Relaxed point defects in Ni4GaSi7 (Cm)

Each is one defect in a periodic cell, named by the atoms that it adds and removes. Nearby atoms may have rearranged, and its site needn't be the most stable one. Unless it was free, the lattice is the bulk crystal's, which may come from another functional.

One interstitial H atom (Ga3HNi12Si21), relaxed in r2SCAN with the lattice free:
37
Lattice="-5.5625 0 -5.5648 -8.2992 5.065 -0.0446 8.2992 5.0651 0.0446" pbc="T T T"
Ni -8.367 3.847 -5.563
Ni -8.367 6.341 -5.563
Ga -11.893 5.094 -4.786
Ga -6.421 5.094 -4.693
Ga -0.848 5.094 -4.706
Si -6.921 2.548 -4.162
Si -4.151 2.532 -4.159
Si -6.921 7.64 -4.162
Si -4.151 7.656 -4.159
Si -1.393 2.577 -4.127
Si -1.393 7.611 -4.127
Si -3.917 5.094 -3.947
Si -9.185 5.094 -3.662
Si 1.906 5.094 -3.625
Ni -5.54 3.852 -2.768
H -2.761 5.094 -2.795
Ni -5.54 6.336 -2.768
Ni -2.768 1.275 -2.746
Ni 0.014 3.847 -2.724
Ni 0.014 6.342 -2.724
Ni -2.768 8.913 -2.746
Si -7.463 5.094 -1.926
Si 3.628 5.094 -1.894
Si -1.627 5.094 -1.613
Si -1.43 2.542 -1.367
Si 1.34 2.535 -1.364
Si -4.182 2.571 -1.402
Si -4.182 7.617 -1.402
Si -1.43 7.646 -1.367
Si 1.34 7.653 -1.364
Si -4.63 5.094 -0.931
Si 0.933 5.094 -0.934
Si 6.424 5.094 -0.859
Ni -0.035 1.269 -0.003
Ni 2.737 3.842 -0.022
Ni 2.737 6.346 -0.022
Ni -0.035 8.919 -0.003
